Relaxed structures: I-42d ZnGeP2(110) on I-42d AgAlS2(110)

2 cells of ZnGeP2(110) on 2 of AgAlS2(110), with [1-11] along [1-11]; the film is strained by +3.7% and −2.5% in the plane and +0.5% along its normal. The learned potential PET-MAD placed the film on the substrate, for up to three pairs of terminations. DFT then relaxed up to 6 Å on each side of the interface, with the rest of the substrate held and the rest of the film rigid, and the same atoms of each slab alone.

The interface (18 Ag, 18 Al, 24 Ge, 48 P, 36 S and 24 Zn atoms), relaxed in r2SCAN+rVV10:
168
Lattice="6.5342 0 0 -3.0976 12.696 0 0 0 53.76" pbc="T T F"
S 4.639 3.828 6.707
S 3.09 10.176 6.707
S 2.456 0.876 7.371
S 0.907 7.224 7.371
Ag -1.298 5.989 7.688
Ag -2.847 12.337 7.688
Al 2.968 2.999 7.75
Al 1.419 9.347 7.75
Ag 5.514 3.275 9.007
Ag 3.965 9.623 9.007
S 1.521 4.042 9.089
S -0.028 10.39 9.089
Al 1.729 6.293 9.229
Al 0.18 12.641 9.229
S 5.388 0.724 9.479
S 3.84 7.072 9.479
S 2.159 0.625 11.086
S 0.61 6.973 11.086
Al 0.005 0.001 11.272
Ag 2.505 3.14 11.282
Al -1.544 6.349 11.272
Ag 0.956 9.488 11.282
S 4.874 4.096 11.405
S 3.325 10.443 11.405
S 5.634 0.933 13.103
S 4.085 7.281 13.103
Ag 3.267 0 13.281
Al -0.774 3.174 13.281
Ag 1.718 6.348 13.281
Al -2.323 9.522 13.281
S 1.372 3.828 13.458
S -0.176 10.175 13.458
S 4.639 3.828 15.121
S 3.091 10.175 15.121
Ag 0 0 15.299
Al 2.493 3.174 15.299
Ag -1.549 6.348 15.299
Al 0.944 9.522 15.299
S 2.367 0.933 15.476
S 0.818 7.281 15.476
S 1.592 4.107 17.139
S 0.043 10.455 17.139
Al 3.267 0 17.316
Ag -0.774 3.174 17.316
Al 1.718 6.348 17.316
Ag -2.323 9.522 17.316
S 5.414 0.654 17.494
S 3.865 7.002 17.494
S 0.581 6.996 19.132
S 2.195 0.615 19.239
Al 4.965 6.299 19.32
Ag 1.153 9.524 19.253
Al -3.058 12.682 19.311
Ag 2.147 3.137 19.444
S 4.568 4.091 19.418
S 3.52 10.439 19.575
S 5.459 0.983 21.008
Ag 1.851 6.344 21.216
S 4.282 7.244 21.221
Al -1.892 9.469 21.311
Al 5.274 3.215 21.356
S 0.881 3.921 21.48
S 0.262 10.113 21.62
Ag 0.121 12.638 21.678
Ag 3.011 12.693 23.122
S 4.038 3.66 23.217
S 3.641 10.15 23.161
Al 1.824 3.158 23.334
Al 1.459 9.497 23.502
Ag 3.672 6.12 23.571
S 1.152 7.251 23.581
S 1.957 0.877 23.708
P 0.522 4.044 25.209
Ge 5.069 0.025 25.354
Ge 0.32 6.388 25.519
P 4.628 7.21 25.512
P 2.906 1.047 25.639
Zn 3.934 9.56 25.61
P 1.69 10.403 25.64
Zn 2.556 3.371 26.059
Zn -0.417 3.184 27.302
Ge 1.659 0.066 27.412
P 6.006 0.834 27.377
P 1.353 7.177 27.436
P -1.274 10.41 27.413
Ge 3.593 6.504 27.463
P 3.926 4.189 27.616
Zn 0.925 9.519 27.582
P 2.791 0.905 29.299
Zn 5.03 0.093 29.377
Ge 2.699 3.253 29.388
P 0.486 4.027 29.355
Zn 0.261 6.406 29.378
P 4.572 7.31 29.392
Ge -2.228 9.637 29.386
P 2.1 10.404 29.407
Zn 1.793 0.092 31.31
P 6.09 0.918 31.325
Ge -0.617 3.264 31.305
P 3.712 4.056 31.283
Zn 3.512 6.44 31.31
P 1.274 7.266 31.325
Ge 1.102 9.612 31.305
P -1.104 10.404 31.283
Ge 5.06 0.089 33.234
Zn 2.652 3.268 33.233
P 0.413 4.091 33.215
Ge 0.244 6.437 33.234
Zn -2.164 9.616 33.233
P 2.132 10.439 33.215
P 2.854 0.884 33.258
P 4.573 7.232 33.258
P 6.12 0.882 35.142
P 1.304 7.23 35.142
Ge 1.791 0.09 35.165
Zn -0.615 3.266 35.169
P 3.682 4.092 35.185
Ge 3.51 6.438 35.165
Zn 1.104 9.614 35.169
P -1.134 10.44 35.185
Zn 5.06 0.094 37.092
P 2.821 0.917 37.075
Ge 2.652 3.263 37.093
P 0.447 4.058 37.117
Zn 0.244 6.442 37.092
P 4.54 7.265 37.075
Ge -2.164 9.611 37.093
P 2.165 10.406 37.117
Zn 1.793 0.092 39.028
P 6.09 0.918 39.044
Ge -0.617 3.264 39.024
P 3.712 4.056 39.002
Zn 3.512 6.44 39.028
P 1.274 7.266 39.044
Ge 1.102 9.612 39.024
P -1.104 10.404 39.002
P 0.413 4.091 40.934
P 2.132 10.439 40.934
Ge 5.06 0.089 40.953
P 2.854 0.884 40.977
Zn 2.652 3.268 40.951
Ge 0.244 6.437 40.953
P 4.573 7.232 40.977
Zn -2.164 9.616 40.951
Ge 1.791 0.081 42.874
P 6.112 0.874 42.879
Zn -0.627 3.267 42.874
P 3.668 4.08 42.9
Ge 3.51 6.429 42.874
P 1.297 7.222 42.879
Zn 1.091 9.614 42.874
P -1.148 10.428 42.9
P 2.824 0.902 44.782
Ge 2.632 3.251 44.836
P 0.438 4.083 44.847
P 4.542 7.25 44.782
Ge -2.184 9.599 44.836
P 2.156 10.432 44.847
Zn 5.085 0.135 44.915
Zn 0.269 6.483 44.915
Ge 5.675 2.951 46.365
Zn 3.159 6.284 46.399
Ge 0.86 9.299 46.365
Zn -1.657 12.632 46.399
P 3.613 3.925 46.831
P -1.203 10.273 46.831
P 5.923 0.848 47.063
P 1.107 7.196 47.063

The strained slab of I-42d ZnGeP2(110) alone (24 Ge, 48 P and 24 Zn atoms), relaxed in r2SCAN+rVV10:
96
Lattice="6.5342 0 0 -3.0976 12.696 0 0 0 35.84" pbc="T T F"
P 0.267 4.012 6.979
P 1.986 10.36 6.979
P 2.763 0.747 7.224
P 4.481 7.095 7.224
Zn 2.309 3.092 7.683
Ge 0.011 6.105 7.708
Zn 4.028 9.44 7.683
Ge 1.729 12.453 7.708
Zn -0.587 3.324 9.135
Zn 1.132 9.672 9.135
Ge 1.78 0.078 9.215
P 6.12 0.918 9.198
Ge 3.499 6.426 9.215
P 1.304 7.266 9.197
P 3.69 4.083 9.275
P -1.126 10.431 9.275
P 2.813 0.909 11.146
P 4.532 7.257 11.146
Zn 5.048 0.097 11.179
Ge 2.659 3.252 11.182
P 0.452 4.05 11.165
Zn 0.233 6.445 11.179
Ge -2.157 9.601 11.182
P 2.17 10.398 11.165
Zn 1.803 0.096 13.101
P 6.099 0.922 13.116
Ge -0.607 3.268 13.096
P 3.721 4.06 13.074
Zn 3.521 6.444 13.101
P 1.284 7.27 13.116
Ge 1.111 9.616 13.096
P -1.095 10.408 13.074
Ge 5.069 0.092 15.025
P 2.864 0.888 15.049
Zn 2.661 3.272 15.023
P 0.423 4.095 15.006
Ge 0.253 6.441 15.025
P 4.582 7.236 15.049
Zn -2.155 9.62 15.023
P 2.141 10.443 15.006
P 6.129 0.886 16.933
P 1.313 7.234 16.933
Ge 1.8 0.094 16.955
Zn -0.605 3.269 16.96
P 3.692 4.096 16.975
Ge 3.519 6.442 16.955
Zn 1.113 9.618 16.96
P -1.124 10.444 16.975
Zn 5.069 0.098 18.883
P 2.83 0.921 18.865
Ge 2.661 3.267 18.884
P 0.456 4.062 18.908
Zn 0.253 6.446 18.883
P 4.549 7.269 18.865
Ge -2.155 9.614 18.884
P 2.174 10.41 18.908
Zn 1.803 0.096 20.819
P 6.099 0.922 20.834
Ge -0.607 3.268 20.814
P 3.721 4.06 20.792
Zn 3.521 6.444 20.819
P 1.284 7.27 20.834
Ge 1.111 9.616 20.814
P -1.095 10.408 20.792
Ge 5.069 0.092 22.743
Zn 2.661 3.272 22.742
P 0.423 4.095 22.724
Ge 0.253 6.441 22.743
Zn -2.155 9.62 22.742
P 2.141 10.443 22.724
P 2.864 0.888 22.767
P 4.582 7.236 22.767
Ge 1.8 0.085 24.665
P 6.122 0.878 24.67
Zn -0.618 3.271 24.665
P 3.677 4.084 24.691
Ge 3.519 6.433 24.665
P 1.306 7.226 24.67
Zn 1.1 9.618 24.665
P -1.139 10.432 24.691
P 2.833 0.906 26.572
Ge 2.641 3.255 26.626
P 0.447 4.087 26.638
P 4.551 7.254 26.572
Ge -2.175 9.603 26.626
P 2.166 10.435 26.638
Zn 5.094 0.139 26.706
Zn 0.278 6.487 26.706
Ge 5.685 2.955 28.156
Zn 3.168 6.288 28.19
Ge 0.869 9.303 28.156
Zn -1.648 12.636 28.19
P 3.622 3.929 28.622
P -1.194 10.277 28.622
P 5.932 0.852 28.853
P 1.116 7.2 28.853
